Relaxed structures from a DFT study of PH3 adsorbed on α-cristobalite SiO2(101) with 2.4 OSiMe3 and 2.4 OH per nm²

They can include metastable forms and reference structures, such as a clean host or a free molecule. Learned potentials proposed many of the starting structures, and made any amorphous part.

A slab (C12H51O64PSi36), relaxed in r2SCAN+rVV10 with the first 40 atoms held:
164
Lattice="12.8567 0 0 -2.0524 12.6918 0 0 0 29" pbc="T T F"
H 7.08 2.814 5
H 3.353 5.987 5
H -0.375 9.16 5
H 8.755 12.333 5
H 1.73 0.184 5.474
H 10.859 3.357 5.474
H 7.132 6.53 5.474
H 3.405 9.703 5.474
O 5.86 1.102 6.332
O 2.133 4.275 6.332
O 11.262 7.448 6.332
O 7.535 10.621 6.332
Si 6.589 2.542 6.355
Si 2.862 5.715 6.355
Si -0.866 8.888 6.355
Si 8.264 12.061 6.355
Si 2.254 0.294 6.843
O 9.267 0.518 6.773
Si 11.383 3.467 6.843
O 5.539 3.691 6.773
Si 7.656 6.64 6.843
O 1.812 6.864 6.773
Si 3.929 9.813 6.843
O 10.941 10.037 6.773
O 0 2.816 6.898
O 9.129 5.989 6.898
O 5.402 9.162 6.898
O 1.675 12.335 6.898
Si 5.232 0.017 7.345
O 2.383 1.84 7.29
Si 1.505 3.19 7.345
O 11.512 5.013 7.29
Si 10.634 6.363 7.345
O 7.785 8.186 7.29
Si 6.907 9.536 7.345
O 4.058 11.358 7.29
O 7.806 2.577 7.414
O 4.078 5.75 7.414
O 0.351 8.923 7.414
O 9.48 12.096 7.414
Si 9.103 1.723 7.833
Si 5.377 4.892 7.846
Si 1.648 8.067 7.838
O 10.411 2.671 7.866
O 6.681 5.846 7.865
O 2.956 9.015 7.866
Si 10.779 11.235 7.853
O -0.775 12.193 7.866
O 5.269 0.624 8.841
O 1.527 3.805 8.847
O 10.67 7.009 8.826
O 6.939 10.158 8.844
O 8.875 1.123 9.306
O 5.19 4.297 9.335
O 1.427 7.466 9.314
O 10.604 10.633 9.343
O 9.598 5.082 10.209
O 5.827 8.258 10.241
Si 4.824 0.219 10.341
O 0.486 1.911 10.315
Si 10.235 6.565 10.315
Si 6.485 9.731 10.335
O 2.095 11.444 10.297
Si 1.123 3.396 10.359
O 11.095 0.581 10.635
Si 9.6 1.171 10.742
O 3.623 6.9 10.676
O 7.377 3.77 10.75
Si 5.871 4.348 10.8
Si 2.138 7.526 10.759
Si -1.624 10.673 10.835
O 3.743 1.288 10.873
O 9.121 7.577 10.898
O -0.117 10.097 10.854
O 5.39 10.762 10.926
O 0.017 4.415 10.959
O 6.11 0.275 11.315
Si 12.543 0.894 11.286
O 9.704 2.684 11.31
O 2.404 3.472 11.336
Si 8.883 4.073 11.255
O 11.514 6.62 11.294
Si 5.092 7.237 11.259
O 2.25 9.041 11.31
O 7.738 9.755 11.35
Si 1.396 10.42 11.343
O 5.945 5.869 11.36
O -1.567 12.19 11.402
O 8.728 0.265 11.741
O 4.992 3.448 11.801
O 1.258 6.639 11.77
O 10.318 9.764 11.807
Si 5.31 12.096 11.844
Si 3.638 2.562 11.858
Si -0.095 5.76 11.854
Si 8.977 8.862 11.877
O 12.42 1.484 12.795
O 8.948 4.675 12.759
O 5.037 7.841 12.765
O 1.483 10.993 12.849
H 12.058 2.369 12.908
H 8.453 5.478 12.946
H 4.618 8.698 12.894
H 0.729 11.432 13.27
O 3.4 2.068 13.364
O -0.317 5.401 13.406
O 8.726 8.365 13.38
O 5.14 11.717 13.397
H -0.049 8.508 13.541
H 7.647 2.165 13.626
H 11.108 8.174 13.894
H 5.967 1.752 13.976
H 3.899 5.018 14.239
H 6.765 6.056 14.166
H 9.887 0.421 14.269
C -0.737 8.105 14.29
H 6.357 9.869 14.27
H 10.505 10.914 14.259
C 6.985 1.711 14.368
H 0.969 3.712 14.404
H 2.193 6.841 14.579
Si 5.456 12.654 14.744
H 5.263 4.032 14.761
Si -0.224 6.378 14.757
Si 8.004 8.091 14.848
P -1.266 11.668 14.762
Si 3.192 2.717 14.877
H 0.837 2.069 15.016
C 4.218 4.27 14.97
H 8.27 5.583 14.997
C 7.461 6.314 14.97
C 1.377 3.01 15.131
C 6.513 9.174 15.094
C 7.288 12.669 15.105
H 12.843 0.063 15.182
H 5.609 8.571 15.193
H -0.671 8.752 15.169
H 7.032 2.337 15.264
H 7.703 11.678 15.288
C 1.524 6.514 15.38
H 10.494 5.517 15.647
H 1.918 5.589 15.795
H 3.419 11.807 15.826
H 3.342 0.488 15.93
H 6.899 6.204 15.902
H 9.539 0.59 15.989
H 4.17 4.735 15.958
C 11.523 5.568 16.011
H 6.631 9.759 16.007
H -1.263 11.032 16.029
C 3.761 1.476 16.138
H 1.177 3.396 16.133
C 4.464 11.904 16.126
H 4.845 1.38 16.167
H 11.858 4.543 16.189
H 1.561 7.276 16.165
H 10.128 7.879 16.156
C 9.226 8.488 16.195
H 9.523 9.539 16.157
H 4.828 10.909 16.38
H 11.523 6.093 16.968
H 4.5 12.518 17.029
H 3.425 1.776 17.135
H 8.748 8.317 17.164

A slab (C12H51O64PSi36), relaxed in r2SCAN+rVV10 with the first 40 atoms held:
164
Lattice="12.8567 0 0 -2.0524 12.6918 0 0 0 29" pbc="T T F"
H 7.08 2.814 5
H 3.353 5.987 5
H -0.375 9.16 5
H 8.755 12.333 5
H 1.73 0.184 5.474
H 10.859 3.357 5.474
H 7.132 6.53 5.474
H 3.405 9.703 5.474
O 5.86 1.102 6.332
O 2.133 4.275 6.332
O 11.262 7.448 6.332
O 7.535 10.621 6.332
Si 6.589 2.542 6.355
Si 2.862 5.715 6.355
Si -0.866 8.888 6.355
Si 8.264 12.061 6.355
Si 2.254 0.294 6.843
O 9.267 0.518 6.773
Si 11.383 3.467 6.843
O 5.539 3.691 6.773
Si 7.656 6.64 6.843
O 1.812 6.864 6.773
Si 3.929 9.813 6.843
O 10.941 10.037 6.773
O 0 2.816 6.898
O 9.129 5.989 6.898
O 5.402 9.162 6.898
O 1.675 12.335 6.898
Si 5.232 0.017 7.345
O 2.383 1.84 7.29
Si 1.505 3.19 7.345
O 11.512 5.013 7.29
Si 10.634 6.363 7.345
O 7.785 8.186 7.29
Si 6.907 9.536 7.345
O 4.058 11.358 7.29
O 7.806 2.577 7.414
O 4.078 5.75 7.414
O 0.351 8.923 7.414
O 9.48 12.096 7.414
Si 9.105 1.725 7.831
Si 5.376 4.89 7.846
Si 1.649 8.067 7.842
O 10.412 2.672 7.866
O 6.681 5.844 7.866
O 2.956 9.016 7.866
Si 10.776 11.235 7.852
O -0.773 12.187 7.866
O 5.29 0.635 8.835
O 1.553 3.809 8.841
O 10.686 6.997 8.831
O 6.901 10.137 8.859
O 8.882 1.133 9.307
O 5.176 4.279 9.326
O 1.436 7.476 9.327
O 10.563 10.648 9.341
O 0.467 1.894 10.245
O 9.532 5.099 10.191
O 2.097 11.428 10.234
Si 4.822 0.206 10.316
Si 1.107 3.375 10.331
Si 10.213 6.563 10.31
O 5.815 8.262 10.32
Si 6.471 9.737 10.371
O 11.082 0.586 10.668
Si 9.594 1.196 10.748
O 3.712 1.254 10.841
O 7.345 3.736 10.768
Si 5.843 4.328 10.798
O 3.594 6.927 10.759
Si 2.099 7.528 10.796
O -0.135 10.104 10.763
Si -1.639 10.686 10.821
O -0.006 4.4 10.896
O 9.121 7.612 10.863
O 5.394 10.777 10.988
O 6.067 0.256 11.338
Si 12.549 0.904 11.269
O 9.701 2.714 11.309
O 2.359 3.429 11.35
Si 8.848 4.085 11.254
O 5.929 5.849 11.341
O 11.468 6.571 11.323
Si 5.078 7.228 11.326
Si 1.358 10.437 11.284
O 2.169 9.042 11.37
O 7.752 9.782 11.354
O -1.556 12.202 11.39
O 8.696 0.312 11.734
Si 3.608 2.522 11.839
O 4.948 3.425 11.789
Si -0.126 5.707 11.842
O 1.208 6.618 11.778
O 10.331 9.776 11.815
Si 8.987 8.877 11.867
Si 5.296 12.124 11.881
O 12.488 1.544 12.757
O 8.906 4.711 12.751
O 5.082 7.772 12.843
O 1.369 11.082 12.776
H 12.13 2.431 12.859
H 8.379 5.496 12.93
H 1.057 11.986 12.886
H 4.346 8.277 13.232
O 3.377 1.956 13.326
H 7.614 2.345 13.418
O -0.323 5.243 13.37
O 8.746 8.334 13.355
O 5.157 11.87 13.467
H -0.114 8.271 13.606
H 11.026 7.979 13.88
H 6.036 1.877 14.04
H 6.602 6.227 14.101
H 8.023 12.133 14.1
H 10.007 1.188 14.231
H 3.633 4.901 14.222
H 6.128 9.648 14.152
C 7.1 1.911 14.278
C -0.842 7.885 14.326
H 0.835 3.366 14.523
Si 7.769 0.213 14.662
C 9.641 0.261 14.677
H 5.092 4.055 14.732
Si -0.408 6.134 14.78
Si 8.004 8.15 14.825
P 2.969 9.344 14.838
Si 3.151 2.551 14.865
C 7.271 6.44 14.938
H 2.024 6.533 14.949
H 3.118 10.741 14.927
H 0.86 1.682 15.034
C 4.03 4.191 14.952
H 8.022 5.652 15.016
H 7.244 2.597 15.118
H 1.575 9.331 15.062
C 6.709 9.453 15.052
C 1.326 2.657 15.19
H -0.808 8.538 15.201
H 10.226 5.212 15.332
H 7.18 10.386 15.364
C 1.246 6.182 15.632
H 10.038 0.202 15.694
H 3.614 0.306 15.796
C 11.2 5.236 15.825
H 6.659 6.383 15.844
H 6.018 9.151 15.844
H 3.946 4.652 15.939
H 11.527 4.201 15.954
H 1.556 5.217 16.028
C 3.891 1.331 16.058
H 4.977 1.394 16.081
H 9.754 9.36 16.084
H 1.133 2.964 16.222
H 10.008 7.617 16.228
C 9.25 8.396 16.187
H 3.316 9.079 16.188
H 4.002 12.213 16.35
C 5.086 12.318 16.316
H 1.197 6.888 16.467
H 5.525 11.364 16.607
H 11.08 5.673 16.818
H 7.42 0.364 17.073
H 3.525 1.521 17.07
H 8.722 8.4 17.145

A slab (C12H51O64PSi36), relaxed in r2SCAN+rVV10 with the first 40 atoms held:
164
Lattice="12.8567 0 0 -2.0524 12.6918 0 0 0 29" pbc="T T F"
H 7.08 2.814 5
H 3.353 5.987 5
H -0.375 9.16 5
H 8.755 12.333 5
H 1.73 0.184 5.474
H 10.859 3.357 5.474
H 7.132 6.53 5.474
H 3.405 9.703 5.474
O 5.86 1.102 6.332
O 2.133 4.275 6.332
O 11.262 7.448 6.332
O 7.535 10.621 6.332
Si 6.589 2.542 6.355
Si 2.862 5.715 6.355
Si -0.866 8.888 6.355
Si 8.264 12.061 6.355
Si 2.254 0.294 6.843
O 9.267 0.518 6.773
Si 11.383 3.467 6.843
O 5.539 3.691 6.773
Si 7.656 6.64 6.843
O 1.812 6.864 6.773
Si 3.929 9.813 6.843
O 10.941 10.037 6.773
O 0 2.816 6.898
O 9.129 5.989 6.898
O 5.402 9.162 6.898
O 1.675 12.335 6.898
Si 5.232 0.017 7.345
O 2.383 1.84 7.29
Si 1.505 3.19 7.345
O 11.512 5.013 7.29
Si 10.634 6.363 7.345
O 7.785 8.186 7.29
Si 6.907 9.536 7.345
O 4.058 11.358 7.29
O 7.806 2.577 7.414
O 4.078 5.75 7.414
O 0.351 8.923 7.414
O 9.48 12.096 7.414
Si 9.105 1.72 7.842
Si 5.376 4.892 7.846
Si 1.648 8.071 7.833
Si 10.777 11.234 7.849
O 10.408 2.674 7.867
O 6.682 5.843 7.866
O 2.958 9.015 7.865
O -0.775 12.19 7.865
O 5.286 0.641 8.836
O 10.685 6.991 8.832
O 6.972 10.155 8.838
O 1.484 3.798 8.858
O 8.912 1.114 9.322
O 5.167 4.301 9.333
O 1.418 7.492 9.314
O 10.58 10.61 9.326
O 5.895 8.223 10.229
O 2.068 11.429 10.189
Si 4.812 0.195 10.312
O 0.428 1.929 10.343
O 9.604 5.089 10.26
Si 10.252 6.571 10.326
Si 6.516 9.711 10.32
Si 1.088 3.4 10.382
O 3.637 6.949 10.623
O 7.358 3.783 10.719
Si 2.148 7.551 10.746
O 11.074 0.57 10.783
Si 9.576 1.162 10.793
Si 5.846 4.337 10.799
O -0.116 10.05 10.776
Si -1.611 10.665 10.8
O 3.719 1.238 10.874
O 9.142 7.606 10.876
O 5.386 10.733 10.856
O 0.025 4.429 11.046
Si 5.099 7.243 11.243
O 6.063 0.199 11.332
Si 12.566 0.873 11.342
O 2.406 3.452 11.317
Si 8.847 4.079 11.274
O 11.523 6.633 11.314
O 2.241 9.061 11.334
Si 1.38 10.431 11.266
O -1.488 12.192 11.308
O 9.642 2.679 11.355
O 5.896 5.847 11.388
O 7.75 9.77 11.357
O 1.291 6.644 11.749
O 8.666 0.252 11.761
Si 3.623 2.53 11.842
O 4.99 3.395 11.786
O 10.33 9.798 11.809
Si 5.284 12.025 11.823
Si -0.078 5.8 11.901
Si 9.001 8.881 11.867
O 5.009 7.877 12.732
O 8.842 4.68 12.785
H 4.644 8.762 12.838
O 1.423 11.088 12.751
O 12.595 1.379 12.87
H 8.494 5.568 12.918
H 1.022 11.956 12.87
H 0.08 8.684 13.192
H 11.869 1.895 13.263
O 3.372 2.017 13.345
O 8.747 8.333 13.35
O 5.111 11.524 13.342
O -0.264 5.602 13.494
H 7.5 1.899 13.737
H 11.339 8.409 13.868
H 5.802 1.496 13.984
H 2.536 6.909 14.075
C -0.452 8.393 14.099
H 1.018 3.792 14.348
H 4.099 4.918 14.251
C 6.795 1.435 14.432
H 6.315 9.666 14.542
H 7.672 12.644 14.581
Si 0.125 6.726 14.68
H 5.373 3.823 14.776
H -0.253 9.165 14.845
Si 5.228 12.362 14.779
Si 3.193 2.68 14.862
P 10.545 2.921 14.865
Si 8.306 8.238 14.943
C 4.348 4.141 14.977
H 10.814 4.299 14.962
H 7.531 5.889 15.003
C 1.958 6.779 14.992
H 5.85 8.032 14.991
H 0.81 2.211 15.096
C 1.409 3.125 15.116
H 9.291 5.947 15.112
H 9.169 3.021 15.165
C 6.563 8.831 15.196
H 6.795 2.034 15.347
C 8.373 6.442 15.429
C 6.992 12.348 15.385
H 2.311 5.878 15.493
H 9.638 10.252 15.508
H 2.18 7.628 15.645
H 3.065 11.475 15.551
H 7.311 11.376 15.757
H 3.067 0.456 15.923
H 4.323 4.596 15.97
H 10.47 8.793 16.043
C 9.491 9.264 15.952
C 4.08 11.493 15.954
H 4.68 1.135 16.146
C 3.62 1.378 16.12
H 1.271 3.602 16.091
H 4.402 10.459 16.089
H 9.162 0.376 16.201
H 10.948 2.613 16.189
H 11.066 6.293 16.245
H 6.43 9.155 16.232
C -0.703 6.243 16.279
H 8.302 6.344 16.517
H -0.42 5.236 16.593
H 4.05 11.968 16.936
H 9.095 9.408 16.961
H 3.331 1.724 17.116
H -0.367 6.936 17.057

A slab (C12H51O64PSi36), relaxed in r2SCAN+rVV10 with the first 40 atoms held:
164
Lattice="12.8567 0 0 -2.0524 12.6918 0 0 0 29" pbc="T T F"
H 7.08 2.814 5
H 3.353 5.987 5
H -0.375 9.16 5
H 8.755 12.333 5
H 1.73 0.184 5.474
H 10.859 3.357 5.474
H 7.132 6.53 5.474
H 3.405 9.703 5.474
O 5.86 1.102 6.332
O 2.133 4.275 6.332
O 11.262 7.448 6.332
O 7.535 10.621 6.332
Si 6.589 2.542 6.355
Si 2.862 5.715 6.355
Si -0.866 8.888 6.355
Si 8.264 12.061 6.355
Si 2.254 0.294 6.843
O 9.267 0.518 6.773
Si 11.383 3.467 6.843
O 5.539 3.691 6.773
Si 7.656 6.64 6.843
O 1.812 6.864 6.773
Si 3.929 9.813 6.843
O 10.941 10.037 6.773
O 0 2.816 6.898
O 9.129 5.989 6.898
O 5.402 9.162 6.898
O 1.675 12.335 6.898
Si 5.232 0.017 7.345
O 2.383 1.84 7.29
Si 1.505 3.19 7.345
O 11.512 5.013 7.29
Si 10.634 6.363 7.345
O 7.785 8.186 7.29
Si 6.907 9.536 7.345
O 4.058 11.358 7.29
O 7.806 2.577 7.414
O 4.078 5.75 7.414
O 0.351 8.923 7.414
O 9.48 12.096 7.414
Si 9.104 1.72 7.841
Si 5.376 4.892 7.845
Si 1.648 8.071 7.834
O 10.409 2.672 7.867
O 6.682 5.843 7.866
O 2.958 9.015 7.865
Si 10.777 11.234 7.852
O -0.775 12.19 7.865
O 5.287 0.639 8.837
O 10.678 6.992 8.832
O 6.971 10.156 8.837
O 1.495 3.798 8.858
O 8.897 1.118 9.321
O 5.167 4.298 9.33
O 1.418 7.491 9.316
O 10.586 10.63 9.338
O 5.927 8.204 10.228
O 2.107 11.406 10.198
Si 4.838 0.178 10.316
O 0.463 1.906 10.333
O 9.645 5.064 10.263
Si 10.273 6.554 10.33
Si 6.535 9.698 10.32
Si 1.118 3.381 10.38
O 3.654 6.955 10.598
O 11.086 0.579 10.724
O 7.377 3.79 10.69
Si 2.16 7.538 10.743
Si 9.581 1.149 10.781
Si 5.861 4.327 10.789
O -0.105 10.078 10.776
Si -1.609 10.666 10.816
O 3.736 1.204 10.894
O 9.159 7.57 10.908
O 5.401 10.704 10.874
O 0.043 4.39 11.057
Si 5.112 7.234 11.236
O 6.1 0.193 11.32
Si 12.56 0.876 11.326
O 2.436 3.429 11.313
Si 8.86 4.068 11.27
O 11.565 6.621 11.29
O 2.232 9.04 11.348
O 7.781 9.759 11.339
Si 1.396 10.423 11.275
O 9.644 2.659 11.367
O 5.896 5.831 11.392
O -1.521 12.183 11.371
O 1.327 6.602 11.743
O 8.701 0.218 11.755
Si 3.652 2.508 11.847
O 5.022 3.366 11.772
O 10.353 9.764 11.811
Si 5.307 12.007 11.829
Si -0.052 5.776 11.892
Si 9.014 8.862 11.878
O 5.012 7.868 12.724
O 8.842 4.667 12.779
H 4.661 8.758 12.832
O 1.444 11.078 12.761
O 12.524 1.418 12.851
H 8.463 5.539 12.924
H 1.048 11.946 12.887
H 12.005 2.197 13.075
H 0.068 8.644 13.243
O 5.124 11.517 13.348
O 3.412 2.012 13.356
O 8.737 8.346 13.365
O -0.256 5.563 13.479
H 7.532 1.869 13.704
H 11.312 8.36 13.881
H 5.835 1.506 13.999
H 9.869 2.233 14.082
H 2.498 6.927 14.139
C -0.485 8.338 14.133
H 4.121 4.943 14.195
H 1.073 3.801 14.349
C 6.836 1.432 14.425
H 11.101 3.856 14.46
H 6.304 9.658 14.553
H 7.701 12.487 14.63
H 5.419 3.874 14.722
Si 0.088 6.664 14.7
Si 5.233 12.354 14.789
Si 3.253 2.707 14.865
C 4.392 4.182 14.931
H -0.301 9.099 14.896
H 7.467 5.875 14.952
C 1.915 6.744 15.043
H 5.823 8.023 14.989
Si 8.281 8.21 14.952
H 0.877 2.204 15.067
C 1.464 3.125 15.11
H 9.227 5.892 15.071
P 10.257 2.997 15.21
C 6.541 8.815 15.203
H 6.88 2.052 15.324
C 8.319 6.402 15.392
C 6.983 12.29 15.431
H 2.288 5.834 15.511
H 3.039 11.507 15.522
H 11.311 2.108 15.553
H 9.623 10.198 15.585
H 2.108 7.572 15.733
H 4.376 4.656 15.916
H 7.235 11.33 15.88
C 4.048 11.501 15.938
H 3.153 0.513 15.994
C 9.466 9.197 15.997
H 1.302 3.582 16.09
H 10.441 8.716 16.08
H 4.348 10.459 16.068
H 9.176 0.368 16.195
H 4.766 1.208 16.175
C 3.704 1.444 16.152
C -0.779 6.104 16.248
H 10.992 6.109 16.164
H 6.403 9.133 16.239
H -0.471 5.094 16.527
H 8.239 6.275 16.476
H 4.015 11.967 16.925
H 9.066 9.312 17.008
H 3.425 1.822 17.139
H -0.506 6.769 17.072
